Relaxed structures: amorphous In55Ga30Si15 oxide

A learned potential made each cell by melting and quenching, and DFT then relaxed it at 0 K.

A cell of the glass, with its volume free (Ga12In22O63Si6), relaxed in r2SCAN+rVV10:
103
Lattice="11.0016 0 0 0 11.0016 0 0 0 11.0016" pbc="T T T"
O 3.225 9.997 0.06
Si 3.563 3.115 0.168
O 5.024 3.855 0.293
In 8.709 8.078 0.415
Ga 5.175 5.732 0.527
Ga 9.723 3.592 0.609
O 3.512 6.555 0.647
O 7.987 2.937 0.657
O 0.511 6.625 0.665
O 10.252 9.454 0.685
O 2.316 3.948 0.837
O 3.411 1.79 1.101
Ga 1.93 5.726 1.248
In 4.875 0.282 1.332
In 3.614 8.457 1.445
O 5.554 9.288 1.4
O 0.423 0.505 1.787
In 1.509 2.206 2.109
In 6.501 3.449 2.074
O 5.929 5.583 2.186
O 7.946 7.505 2.168
Ga 0.261 9.685 2.204
O 10.758 3.509 2.301
O 6.365 1.324 2.429
O 1.95 9 2.541
Ga 6.472 8.48 2.829
O 8.212 4.166 3.02
O 2.273 5.607 3.059
O 3.919 0.219 3.287
O 4.582 7.773 3.314
O 4.832 3.496 3.384
O 8.774 1.28 3.496
Si 7.288 0.685 3.6
Ga 9.456 2.937 3.551
In 4.294 5.491 3.559
O 7.304 10.058 3.629
In 8.141 6.073 3.819
O 10.539 9.26 3.846
O 2.014 2.721 4.199
In 0.807 4.739 4.233
In 2.658 9.957 4.25
O 10.137 6.095 4.392
In 4.314 1.895 4.489
O 6.863 7.592 4.559
O 0.991 0.238 4.833
O 6.46 1.128 4.97
O 10.393 3.355 5.11
Ga 4.896 7.837 5.189
Si 10.803 10.147 5.15
O 7.664 4.828 5.598
O 4.588 6.012 5.582
O 3.144 8.582 5.694
In 7.68 9.32 5.686
O 9.435 10.751 5.722
Ga 1.549 1.843 5.883
O 1.368 5.787 5.938
O 5.602 9.356 5.999
O 3.348 0.811 6.114
O 5.248 3.154 6.343
In 10.547 6.771 6.318
O 0.543 9.223 6.334
Ga 9.142 3.997 6.35
Ga 6.76 2.042 6.522
O 9.006 8.066 6.733
O 8.488 2.368 6.901
In 6.037 5.083 6.853
O 2.459 3.185 7.059
In 3.947 9.81 7.154
O 0.378 1.608 7.358
In 2.625 5.319 7.436
In 9.491 0.647 7.631
O 9.669 5.216 7.626
O 7.726 10.23 7.656
In 4.106 2.078 7.839
O 6.878 6.769 7.962
Si 0.647 9.004 7.954
O 6.112 1.378 8.118
O 0.623 7.403 8.139
O 4.419 6.021 8.312
Ga 8.692 8.757 8.473
O 2.097 9.457 8.565
O 7.039 4.169 8.684
O 5.047 8.67 8.731
O 10.406 9.784 8.662
O 3.869 0.148 8.788
Si 5.539 7.116 8.87
In 1.135 2.729 9.016
Ga 8.272 5.551 8.952
O 1.425 4.805 9.054
In 6.275 10.44 9.267
O 9.164 7.205 9.519
O 8.942 1.092 9.582
O 3.276 2.82 9.613
In 0.028 6.112 9.747
Si 2.618 10.584 9.705
In 7.241 2.368 9.808
O 1.403 0.609 9.855
O 7.749 9.248 10.055
O 9.392 4.921 10.41
O 6.075 6.748 10.366
O 5.938 0.905 10.667
In 10.481 0.418 10.839
O 0.015 2.537 10.812

A cell of the glass, with its volume free (Ga12In22O63Si6), relaxed in r2SCAN+rVV10:
103
Lattice="10.9167 0 0 0 10.9167 0 0 0 10.9167" pbc="T T T"
O 7.625 4.669 0.336
O 6.371 7.684 0.307
Si 0.841 6.457 0.427
In 7.801 1.067 0.489
O 1.352 10.283 0.596
In 9.646 3.993 0.863
In 3.475 6.956 0.928
Si 7.319 8.908 0.899
O 3.454 9.005 1.016
O 9.651 0.422 1.116
O 1.893 5.421 1.143
O 8.878 8.452 1.091
O 4.319 2.829 1.375
O 0.564 2.94 1.419
Ga 2.33 3.593 1.404
In 6.265 5.72 1.381
O 0.582 7.596 1.58
O 6.616 1.564 2.16
O 6.633 9.463 2.264
In 0.248 1.089 2.426
Si 5.408 2.581 2.614
O 4.612 6.595 2.642
Ga 9.831 8.092 2.592
In 1.859 9.189 2.558
O 9.128 3.986 2.877
O 7.272 6.689 2.918
O 2.164 0.293 3.002
O 5.905 4.117 2.955
O 2.709 4.09 3.24
O 10.862 9.521 3.234
In 7.275 0.11 3.714
Ga 8.411 5.501 3.691
In 5.673 8.143 3.67
O 9.4 0.786 3.798
O 9.881 6.674 3.766
O 4.67 2.022 3.932
O 3.341 8.679 4.094
In 3.823 0.159 4.242
O 0.479 2.311 4.209
In 4.411 4.97 4.16
O 8.461 9.184 4.243
Ga 1.423 3.858 4.49
O 5.609 10.081 4.598
In 9.249 2.802 4.719
Ga 9.975 10.184 4.726
O 7.365 1.885 4.835
O 1.164 7.806 5.17
O 8.229 4.707 5.335
O 3.394 6.273 5.323
Si 2.763 7.76 5.377
Ga 10.655 6.729 5.502
O 0.393 4.979 5.562
O 6.41 7.308 5.567
Ga 7.79 8.469 5.828
O 2.683 0.167 5.948
In 1.012 1.295 6.126
O 2.162 3.246 6.111
O 5.423 4.046 6.067
Ga 6.409 2.395 6.216
O 10.661 10.36 6.4
O 10.213 2.339 6.546
O 9.328 7.588 6.497
In 6.876 5.571 6.702
O 7.822 10.032 6.795
O 3.059 8.419 6.871
O 5.126 1.306 7.052
In 3.873 3.061 7.278
Ga 1.232 4.677 7.308
In 3.697 10.515 7.633
O 7.533 2.348 7.755
O 0.436 6.347 7.763
Ga 9.405 9.558 7.753
O 2.964 4.947 7.985
O 2.603 1.642 8.256
O 8.185 5.065 8.287
O 5.584 6.334 8.277
In 6.858 0.345 8.404
In 1.633 7.997 8.357
In 9.679 2.131 8.467
O 5.42 9.786 8.46
O 0.641 3.513 8.677
In 9.522 6.578 8.793
O 8.246 8.171 8.776
O 9.004 0.144 8.922
O 10.734 8.861 8.948
O 4.967 3.536 9.137
Ga 4.313 5.307 9.131
In 6.257 8.076 9.157
O 2.682 9.603 9.286
Si 1.578 2.32 9.351
In 7.128 3.659 9.49
O 0.454 1.202 9.607
O 6.275 1.685 10.132
O 1.886 7.093 10.248
O 8.91 2.651 10.333
In 10.469 10.346 10.429
Ga 4.456 2.154 10.528
O 2.584 2.929 10.497
O 10.401 5.785 10.749
O 7.25 10.079 10.704
O 3.815 0.458 10.766
Si 2.845 10.127 10.832
O 4.596 5.588 10.901

A cell of the glass, with its volume free (Ga12In22O63Si6), relaxed in r2SCAN+rVV10:
103
Lattice="11.1825 0 0 0 11.1825 0 0 0 11.1825" pbc="T T T"
O 10.818 3.54 0.013
Si 8.065 0.245 0.118
In 6.389 3.006 0.555
O 5.269 4.813 0.605
O 6.534 0.055 0.706
In 0.173 10.832 0.669
O 1.612 1.142 0.751
O 7.855 4.448 0.76
In 1.277 4.63 0.966
O 9.257 0.102 1.175
Ga 9.594 4.257 1.244
O 10.565 5.855 1.351
Ga 3.701 9.565 1.406
In 4.275 6.292 1.549
O 1.897 9.25 1.552
O 2.261 6.224 1.804
In 3.163 1.958 1.94
O 5.311 2.214 2.134
O 4.747 8.209 2.109
O 10.778 9.624 2.264
O 4.133 11.099 2.302
Ga 5.917 0.389 2.643
O 1.977 3.61 2.756
O 9.616 3.502 2.861
Si 0.991 9.024 2.895
O 7.039 10.045 2.914
In 9.057 10.335 3.249
O 0.665 7.568 3.524
O 4.093 5.756 3.731
O 8.741 1.126 3.861
O 0.105 1.696 3.93
Si 9.828 2.338 3.92
In 1.973 5.961 3.873
In 5.882 8.603 3.874
O 2.939 1.599 4.075
O 1.461 9.863 4.197
O 6.157 1.071 4.378
Ga 1.449 2.806 4.468
O 6.44 6.612 4.517
In 4.667 2.365 4.87
Si 5.196 5.634 4.923
O 4.5 9.636 5.022
O 9.88 9.636 4.982
O 5.619 4.094 5.171
O 1.073 4.593 5.204
In 2.876 10.911 5.245
O 9.373 2.993 5.398
O 9.871 6.827 5.52
In 7.633 1.733 5.638
In 0.266 8.294 5.562
O 7.109 8.993 5.608
O 2.224 7.356 5.728
In 10.071 4.874 6.077
In 7.898 7.177 6.179
O 1.666 2.285 6.326
O 4.53 6.228 6.307
O 4.375 0.888 6.372
O 8.01 5.219 6.715
In 5.675 10.123 6.707
In 9.069 9.916 6.835
Si 3.371 7.226 6.876
O 7.475 0.12 6.983
O 1.921 10.443 7.082
O 6.614 2.514 7.435
In 1.777 4.076 7.418
O 10.788 8.781 7.485
O 9.978 0.522 7.565
O 4.064 8.527 7.565
In 0.807 0.916 7.733
O 11.14 4.914 7.847
Ga 7.386 4.117 7.982
O 8.017 8.426 7.993
O 2.58 6.354 8.09
In 4.592 1.846 8.186
O 3.697 3.757 8.173
O 8.953 3.228 8.517
In 8.336 1.252 8.613
O 5.237 10.905 8.678
In 3.152 10.042 8.809
O 0.716 2.687 8.996
O 2.775 0.992 9.072
Ga 0.137 9.145 9.144
Ga 10.421 3.992 9.355
O 6.426 4.805 9.384
O 1.852 8.452 9.546
Si 2.269 6.878 9.638
Ga 8.259 8.556 9.789
O 0.388 10.828 9.808
O 9.328 5.594 9.884
In 4.312 4.589 9.955
O 8.188 10.461 9.982
Ga 1.86 2.037 10.316
O 5.164 2.008 10.293
O 1.011 6.057 10.26
O 10.124 8.38 10.383
Ga 5.242 0.14 10.515
O 3.619 6.548 10.46
Ga 7.547 5.709 10.589
O 7.995 1.753 10.673
O 3.96 10.06 10.833
Ga 10.494 6.64 10.879
O 7.342 7.474 10.903
O 2.772 3.465 11.121

A cell of the glass, with its volume free (Ga12In22O63Si6), relaxed in r2SCAN+rVV10:
103
Lattice="11.1022 0 0 0 11.1022 0 0 0 11.1022" pbc="T T T"
O 0.138 3.22 0.231
In 8.661 7.11 0.204
O 8.831 9.178 0.172
O 3.342 2.675 0.367
O 4.6 5.55 0.351
O 6.173 2.941 0.519
O 7.864 5.273 0.739
O 10.593 6.33 1.215
O 6.413 7.845 1.322
O 8.243 1.106 1.391
O 2.348 7.375 1.418
O 6.038 10.468 1.419
In 3.875 10.443 1.592
O 1.996 4.497 1.724
In 6.256 1.458 1.985
In 0.043 3.839 2.185
In 3.636 5.932 2.186
Si 6.224 9.102 2.323
In 3.217 2.85 2.513
O 4.266 1.094 2.614
O 1.984 10.253 2.578
O 10.602 0.012 2.743
O 9.252 3.322 2.67
In 7.702 4.651 2.748
Si 10.412 6.715 2.802
Ga 1.605 8.387 2.763
O 1.323 1.931 2.863
O 8.799 6.664 2.924
O 4.704 9.134 3.067
Si 0.981 0.349 3.2
O 10.954 8.18 3.155
In 9.203 1.336 3.346
O 6.014 3.168 3.438
O 7.34 9.133 3.518
O 5.075 6.527 3.646
O 0.044 5.499 3.652
O 3.379 4.455 3.925
O 7.268 0.881 3.994
O 2.353 7.395 4.165
In 7.724 7.294 4.605
O 7.377 5.269 4.677
O 1.195 0.261 4.822
In 5.296 4.832 4.843
In 4.222 8.059 4.885
Ga 6.187 2.008 5.032
In 1.708 5.569 4.983
O 9.976 2.181 5.155
In 6.985 10.199 5.405
O 6.11 8.29 5.762
In 0.802 2.069 6.031
O 5.681 0.557 6.099
O 1.7 3.874 6.111
O 8.881 10.812 6.056
O 5.858 3.359 6.213
O 8.704 8.038 6.323
O 3.079 9.079 6.35
Ga 1.935 10.478 6.278
O 3.199 6.459 6.643
Ga 9.183 1.453 6.674
O 5.723 5.775 6.837
O 0.552 9.319 6.834
O 2.444 0.996 6.947
Ga 9.804 9.416 6.894
O 0.598 6.41 7.082
Ga 1.813 7.87 7.233
Ga 7.09 4.162 7.448
O 7.771 2.26 7.512
O 8.26 5.666 7.612
In 6.92 7.535 7.65
O 10.728 1.334 7.67
Si 4.368 5.99 7.732
In 1.67 4.605 8.075
Ga 10.037 5.924 8.122
O 6.703 9.802 8.085
In 6.269 0.788 8.171
O 10.683 4.21 8.286
O 3.824 4.625 8.403
Ga 2.897 1.276 8.715
O 4.823 7.213 8.684
O 9.44 9.613 8.673
O 4.648 1.697 9.055
O 2.186 8.082 9.054
O 1.795 2.691 9.195
O 6.479 4.286 9.219
In 10.709 2.473 9.443
O 2.258 10.812 9.459
Ga 7.779 9.575 9.64
O 10.226 6.921 9.707
O 7.198 7.708 9.767
O 7.487 0.336 10.029
Si 2.463 9.341 10.046
O 1.862 5.29 10.053
In 4.691 3.633 10.185
O 8.707 2.659 10.288
In 10.559 9.837 10.36
O 10.137 0.698 10.612
Ga 7.464 3.904 10.723
In 5.252 7.378 10.722
Si 8.594 1.147 10.929
In 0.963 6.878 10.884
O 3.852 9.215 10.923
Ga 1.871 3.698 11.006
O 1.17 9.104 11.092

A cell of the glass, with its volume free (Ga12In22O63Si6), relaxed in r2SCAN+rVV10:
103
Lattice="11.0064 0 0 0 11.0064 0 0 0 11.0064" pbc="T T T"
Ga 8.657 0.893 0.171
In 4.851 5.34 0.243
O 4.18 3.288 0.295
In 10.435 8.001 0.469
O 7.681 10.301 0.55
O 4.982 9.804 0.611
O 2.942 5.806 0.922
O 5.846 7.052 0.918
Ga 7.52 3.835 0.956
O 1.753 8.508 0.954
O 1.852 0.584 1.181
O 0.786 3.515 1.179
O 8.663 7.024 1.231
O 5.431 1.366 1.554
O 9.105 4.19 1.779
O 9.317 1.102 1.901
O 0.219 6.516 1.918
O 6.086 4.275 2.043
O 10.456 9.298 2.04
Ga 4.779 2.977 2.113
In 1.824 4.989 2.472
Ga 9.623 5.831 2.633
In 5.235 10.609 2.608
In 6.795 7.046 2.719
In 8.78 10.174 2.651
Si 1.846 0.525 2.795
In 10.295 2.77 2.827
O 3.355 3.601 3.1
In 1.017 8.18 3.054
O 6.917 9.203 3.093
O 3.362 0.856 3.389
O 1.639 10.099 3.531
O 0.854 1.566 3.578
O 10.931 4.678 3.666
O 8.387 6.365 3.88
O 2.305 6.447 3.957
O 6.52 0.569 4.082
O 4.434 9.477 4.167
O 5.775 6.453 4.446
O 10.895 7.717 4.737
O 8.924 9.95 4.733
In 2.98 2.444 4.788
In 4.067 7.416 4.908
Ga 7.08 9.816 4.977
Ga 2.922 10.194 4.984
O 9.713 2.462 5.079
In 0.651 5.821 5.281
Si 6.331 1.368 5.475
O 7.191 2.729 5.577
O 2.443 8.555 5.623
O 4.837 2.006 5.73
O 1.452 3.428 5.682
In 0.264 1.333 5.92
In 7.495 6.557 5.854
Ga 10.077 8.941 5.896
O 2.26 0.599 6.024
Si 8.66 3.139 6.111
O 6.471 8.55 6.157
O 6.719 0.201 6.525
O 8.651 4.71 6.461
O 9.03 7.675 6.774
O 10.372 10.64 6.834
O 3.958 4.604 6.94
O 4.168 7.178 7.069
O 0.766 5.683 7.311
Ga 4.763 2.991 7.351
O 6.326 5.716 7.516
O 0.505 8.496 7.577
O 3.926 10.11 7.629
O 8.769 2.481 7.659
In 1.793 3.895 7.695
In 2.569 8.416 7.692
Si 4.712 5.834 7.781
In 5.952 9.684 7.811
O 0.321 2.164 7.906
O 3.184 2.295 7.931
Ga 2.852 0.523 8.153
In 10.321 6.949 8.301
O 6.062 2.911 8.571
In 7.653 4.368 8.597
Ga 10.832 10.033 8.576
Si 9.972 2.226 8.78
O 1.491 10.653 9.108
O 8.765 6.027 9.211
O 4.28 5.725 9.306
O 6.194 0.021 9.521
O 9.742 0.842 9.638
O 1.682 3.839 9.739
O 2.991 8.202 9.694
O 6.556 8.611 9.652
O 9.916 8.823 9.666
O 9.851 3.533 9.755
O 3.536 0.849 10.059
In 5.483 1.821 10.346
O 0.46 6.335 10.254
O 6.86 4.855 10.529
In 7.467 6.935 10.521
Ga 0.201 4.49 10.628
Si 6.331 9.88 10.684
Ga 2.182 7.028 10.836
In 2.807 9.999 10.849
O 7.507 2.294 10.933
In 2.314 2.343 10.997

A cell of the glass, with its volume free (Ga12In22O63Si6), relaxed in r2SCAN+rVV10:
103
Lattice="10.9315 0 0 0 10.9315 0 0 0 10.9315" pbc="T T T"
In 0.195 4.943 0.019
In 7.673 10.354 0.019
Ga 3.371 4.855 0.056
Ga 2.016 2.206 0.252
O 8.293 4.65 0.303
In 7.995 6.774 0.326
O 10.057 0.142 0.377
In 5.628 2.297 0.406
O 4.248 6.771 0.439
O 5.824 0.17 0.525
In 10.69 8.787 0.5
O 0.356 2.996 0.584
O 10.219 6.701 0.637
O 6.361 8.316 0.727
O 3.682 1.555 0.79
Ga 2.598 7.595 0.93
O 3.526 9.552 1.565
O 2.788 4.179 1.724
O 1.406 1.272 2.013
O 9.327 8.383 2.118
Ga 10.679 0.417 2.235
O 6.552 2.935 2.19
In 8.535 3.803 2.241
In 5.545 9.692 2.249
O 7.569 10.199 2.214
O 0.76 9.638 2.28
O 10.393 4.741 2.383
O 8.02 6.03 2.467
Ga 9.89 6.525 2.574
In 0.83 3.217 2.702
O 2.164 7.167 2.683
O 9.799 2.111 2.988
In 2.67 0.014 3.055
Si 8.588 9.37 3.168
In 3.09 5.316 3.444
O 5.242 7.978 3.401
O 5.26 4.929 3.494
Si 6.029 3.513 3.648
O 9.651 10.525 3.624
Ga 0.95 8.431 3.792
In 6.681 6.642 3.908
O 4.72 10.892 3.893
O 10.727 7.01 4.096
O 7.525 3.735 4.347
O 1.851 3.805 4.341
O 8.023 8.42 4.348
O 7.195 0.717 4.541
O 5.153 2.447 4.495
O 2.416 9.445 4.506
O 1.392 0.995 4.652
In 9.095 1.246 4.796
Si 5.653 0.913 4.87
In 3.974 8.247 4.959
O 3.313 6.332 5.242
O 0.088 9.113 5.443
Ga 1.863 2.553 5.745
O 6.624 6.095 5.876
In 9.542 7.686 5.851
Ga 1.135 10.552 5.997
O 9.503 5.55 6.058
In 7.802 4.433 6.347
O 5.456 0.628 6.458
O 10.313 0.635 6.454
O 4.905 8.711 6.698
O 0.226 3.095 6.795
O 2.942 3.756 6.756
Ga 3.251 5.536 6.889
O 2.48 1.137 6.952
O 8.555 2.411 6.995
O 8.015 8.384 7.182
O 2.109 9.504 7.309
Si 10.126 1.974 7.378
In 3.954 10.393 7.43
In 10.909 5.254 7.492
In 6.242 7.364 7.504
O 1.764 6.221 7.74
O 5.521 3.03 7.919
O 4.674 5.902 7.996
O 10.322 7.517 8.047
In 6.687 1.279 8.191
In 3.497 2.463 8.274
O 7.504 4.796 8.399
In 1.312 8.112 8.574
Ga 9.05 9.016 8.557
Ga 5.708 4.637 8.866
O 7.818 10.587 8.873
O 4.517 0.699 9.013
O 10.257 1.617 8.961
O 10.687 9.938 9.06
O 10.137 4.379 9.185
Ga 8.441 3.754 9.648
O 6.397 6.856 9.659
O 4.523 8.852 9.685
Si 10.906 0.411 9.851
O 2.592 3.453 9.862
O 7.4 2.239 10.03
O 1.557 0.657 10.134
O 8.772 8.592 10.386
Si 5.298 7.721 10.546
O 5.124 4.233 10.584
O 1.692 8.682 10.592
In 3.72 10.598 10.686
O 1.933 6.045 10.767
